Relaxed surfaces of Co2SiO4 (Fddd)

Miller indices refer to the conventional cell with roughly a = 5.6 Å, b = 10.9 Å, c = 9.2 Å. A slab's termination, or an adsorbate's site, needn't be the most stable one. Unless it was free, the lattice is the bulk crystal's, which may come from another functional.

A (111) slab (24 Co, 48 O and 12 Si atoms), relaxed in r2SCAN:
84
Lattice="7.1772 0 0 -1.2265 9.0752 0 0 0 26.7777" pbc="T T F"
Co 4.104 3.553 7.359
Co -0.098 8.091 7.359
O 3.807 1.584 7.656
O -0.395 6.122 7.656
O 1.092 0.884 7.822
O 2.12 3.422 7.8
O 4.067 5.421 7.822
O 5.096 7.96 7.8
O 5.943 3.401 7.965
O 1.741 7.939 7.965
Si 2.306 1.861 8.242
Si 5.282 6.399 8.242
Co 4.946 0.149 8.341
Co 0.744 4.687 8.341
Si 6.003 2.917 9.49
Si 1.802 7.455 9.49
O 6.121 1.293 9.703
O 1.92 5.831 9.703
Co 0.707 0.381 9.847
Co 3.683 4.919 9.847
O 2.306 1.709 9.903
O 5.281 6.246 9.903
O 0.089 3.787 10.095
O 3.064 8.324 10.095
O 4.669 3.256 10.407
O 0.467 7.793 10.407
Co 4.091 1.267 10.945
Co -0.111 5.805 10.945
Co 1.257 2.814 11.416
Co 4.232 7.351 11.416
O 0.79 0.656 12.006
O 3.765 5.194 12.006
O 5.277 0.318 12.3
O 1.075 4.856 12.3
O 2.998 2.397 12.376
O 5.973 6.935 12.376
Co 4.85 3.642 12.615
Co 0.648 8.179 12.615
O 6.632 2.681 12.692
O 2.43 7.219 12.692
Si 6.63 1.059 12.842
Si 2.428 5.597 12.842
Si 3.001 1.908 13.937
Si 5.976 6.445 13.937
O 2.999 0.286 14.088
O 5.975 4.823 14.088
Co 0.579 3.862 14.164
Co 3.555 8.4 14.164
O 6.633 0.57 14.403
O 2.432 5.107 14.403
O 4.355 2.648 14.48
O 0.153 7.186 14.48
O 1.664 2.311 14.773
O 4.64 6.848 14.773
Co 1.197 0.153 15.363
Co 4.173 4.69 15.363
Co 5.54 1.699 15.835
Co 1.339 6.237 15.835
O 0.76 4.249 16.373
O 3.736 8.786 16.373
O 5.341 3.718 16.684
O 1.139 8.256 16.684
O 0.148 1.258 16.877
Co 1.747 2.586 16.932
O 3.123 5.796 16.877
Co 4.722 7.123 16.932
O 3.51 1.674 17.076
O -0.692 6.212 17.076
Si 3.628 0.05 17.29
Si -0.574 4.588 17.29
Co 4.685 2.817 18.438
Co 0.484 7.355 18.438
Si 0.148 1.106 18.537
Si 3.123 5.643 18.537
O -0.513 4.103 18.815
O 2.462 8.641 18.815
O 1.362 2.084 18.957
O 3.309 4.082 18.979
O 4.338 6.621 18.957
O -0.893 8.62 18.979
O 5.824 1.383 19.123
O 1.622 5.92 19.123
Co 1.326 3.952 19.421
Co 4.301 8.489 19.421

A (101) slab (40 Co, 80 O and 20 Si atoms), relaxed in r2SCAN:
140
Lattice="11.002 0 0 -0.0377 10.8521 0 0 0 26.7195" pbc="T T F"
O 10.534 1.947 7.194
O 0.472 4.653 7.226
O 10.515 7.373 7.194
O 0.453 10.079 7.226
Co 9.712 3.771 7.338
Co 9.693 9.197 7.338
Co 1.305 1.054 7.379
Co 1.286 6.48 7.379
O 2.049 2.592 8.221
O 8.963 5.315 8.193
O 2.03 8.018 8.221
O 8.944 10.742 8.193
Si 9.526 1.399 8.36
O 8.415 2.586 8.366
Si 1.479 4.085 8.39
O 2.578 5.283 8.385
Si 9.508 6.825 8.36
O 8.396 8.012 8.366
Si 1.46 9.511 8.39
O 2.559 10.709 8.385
Co 4.156 0.058 9.535
Co 4.137 5.484 9.535
Co 6.96 2.922 9.635
Co 6.942 8.348 9.635
O 5.898 0.867 9.731
O 5.129 3.597 9.723
O 5.879 6.293 9.731
O 5.111 9.023 9.723
O 10.326 1.324 9.825
O 0.662 4.009 9.847
O 10.307 6.75 9.825
O 0.643 9.435 9.847
Co 9.764 4.733 10.051
Co 9.745 10.159 10.051
Co 1.243 2.017 10.181
Co 1.224 7.443 10.181
O 3.207 1.736 10.632
O 3.189 7.162 10.632
O 7.867 4.547 10.651
O 7.848 9.973 10.651
Si 6.859 0.378 10.927
Si 4.154 3.052 10.897
Si 6.84 5.804 10.927
Si 4.135 8.478 10.897
O 7.677 1.777 11.243
O 3.264 4.402 11.191
O 7.658 7.203 11.243
O 3.246 9.828 11.191
Co 9.553 1.564 11.869
Co 1.403 4.325 11.904
Co 9.534 6.99 11.869
Co 1.384 9.751 11.904
O 10.516 4.982 12.05
O 10.497 10.408 12.05
O 0.457 2.23 12.072
O 0.439 7.656 12.072
O 4.96 2.607 12.261
O 6.054 5.288 12.278
O 4.941 8.033 12.261
O 6.035 10.714 12.278
Co 4.179 0.601 12.37
Co 4.16 6.027 12.37
Co 6.872 3.332 12.545
Co 6.853 8.758 12.545
O 2.27 0.474 13.102
O 8.789 3.172 13.147
O 2.251 5.9 13.102
O 8.77 8.598 13.147
Si 1.373 1.812 13.359
Si 9.649 4.538 13.361
Si 1.354 7.238 13.359
Si 9.63 9.964 13.361
O 8.771 0.449 13.619
O 2.233 3.178 13.573
O 8.752 5.875 13.619
O 2.214 8.604 13.573
Co 4.15 3.017 14.176
Co 4.131 8.443 14.176
Co 6.862 0.322 14.351
O 4.968 1.061 14.443
Co 6.843 5.748 14.351
O 4.949 6.487 14.443
O 6.061 3.743 14.46
O 6.042 9.169 14.46
O 10.564 4.12 14.648
O 10.546 9.546 14.648
O 0.506 1.368 14.67
O 0.487 6.794 14.67
Co 9.619 2.025 14.816
Co 9.6 7.451 14.816
Co 1.469 4.786 14.852
Co 1.45 10.212 14.852
O 7.757 1.948 15.529
O 3.344 4.573 15.478
O 7.738 7.374 15.529
O 3.325 9.999 15.478
Si 4.182 0.546 15.794
Si 6.867 3.297 15.823
Si 4.163 5.972 15.794
Si 6.849 8.724 15.823
O 3.155 1.803 16.069
O 7.814 4.614 16.088
O 3.136 7.229 16.069
O 7.795 10.04 16.088
Co 9.779 4.333 16.539
Co 9.76 9.759 16.539
Co 1.258 1.617 16.669
Co 1.239 7.043 16.669
O 10.359 2.341 16.873
O 0.695 5.026 16.895
O 10.341 7.767 16.873
O 0.677 10.453 16.895
O 5.142 0.057 16.99
O 5.892 2.753 16.998
O 5.123 5.483 16.99
O 5.874 8.179 16.998
Co 4.062 3.429 17.086
Co 4.043 8.855 17.086
Co 6.885 0.866 17.185
Co 6.866 6.292 17.185
O 8.443 1.067 18.335
Si 9.542 2.265 18.33
O 8.425 6.493 18.335
Si 9.524 7.691 18.33
O 2.606 3.764 18.354
Si 1.495 4.952 18.36
O 2.587 9.19 18.354
Si 1.476 10.378 18.36
O 2.058 1.035 18.527
O 8.973 3.758 18.499
O 2.039 6.461 18.527
O 8.954 9.184 18.499
Co 9.717 5.296 19.342
Co 9.698 10.722 19.342
Co 1.31 2.579 19.383
Co 1.291 8.005 19.383
O 10.549 1.697 19.494
O 0.488 4.404 19.527
O 10.53 7.123 19.494
O 0.469 9.83 19.527

A (001) slab (24 Co, 48 O and 12 Si atoms), relaxed in r2SCAN:
84
Lattice="5.6514 0 0 0 11.002 0 0 0 27.7115" pbc="T T F"
O 1.437 0.165 7.127
O 2.795 2.469 7.089
O 4.262 5.666 7.127
O 5.62 7.97 7.089
Co 3.492 4.071 7.564
Co 0.667 9.572 7.564
Si 2.111 1.33 7.968
Si 4.937 6.831 7.968
O 3.141 0.621 9.09
O 1.092 2.091 9.07
Co 0.754 4.088 9.076
O 0.316 6.122 9.09
O 3.917 7.592 9.07
Co 3.579 9.589 9.076
O 4.523 3.366 9.347
O 1.698 8.867 9.347
O 2.55 4.903 9.368
O 5.376 10.404 9.368
Co 4.939 1.377 9.752
Co 2.114 6.878 9.752
Si 3.544 4.127 10.416
Si 0.718 9.628 10.416
Co 2.132 1.366 10.807
Co 4.958 6.867 10.807
O 2.682 3.183 11.417
O 4.389 5.061 11.44
O 5.508 8.684 11.417
O 1.564 10.562 11.44
O 0.161 2.32 11.645
O 2.987 7.821 11.645
O 4.094 0.446 11.654
O 1.268 5.947 11.654
Co 0.727 4.13 12.251
Co 3.553 9.631 12.251
Si 4.956 1.386 12.656
Si 2.13 6.887 12.656
Co 3.551 4.136 13.307
Co 0.725 9.637 13.307
O 0.251 0.58 13.732
O 4.009 2.197 13.726
O 3.076 6.081 13.732
O 1.183 7.698 13.726
O 1.664 3.33 13.985
O 5.421 4.947 13.99
O 4.489 8.831 13.985
O 2.596 10.448 13.99
Co 2.139 1.385 14.41
Co 4.965 6.886 14.41
Si 0.717 4.137 15.06
Si 3.542 9.638 15.06
Co 4.967 1.38 15.465
Co 2.141 6.881 15.465
O 5.506 3.197 16.062
O 1.573 5.071 16.071
O 2.681 8.698 16.062
O 4.399 10.572 16.071
O 1.267 0.432 16.301
O 2.975 2.309 16.276
O 4.093 5.933 16.301
O 0.149 7.81 16.276
Co 3.541 4.115 16.909
Co 0.716 9.616 16.909
Si 2.129 1.376 17.302
Si 4.955 6.877 17.302
Co 0.696 4.127 17.964
Co 3.522 9.628 17.964
O 1.135 2.153 18.348
O 3.961 7.654 18.348
O 3.109 0.616 18.37
O 0.283 6.117 18.37
Co 4.993 1.334 18.638
O 4.552 3.37 18.625
O 2.501 4.839 18.644
Co 2.167 6.835 18.638
O 1.726 8.871 18.625
O 5.327 10.34 18.644
Si 3.521 4.078 19.747
Si 0.696 9.579 19.747
Co 2.076 1.32 20.154
Co 4.902 6.821 20.154
O 2.848 2.914 20.591
O 4.202 5.219 20.626
O 0.022 8.415 20.591
O 1.377 10.72 20.626
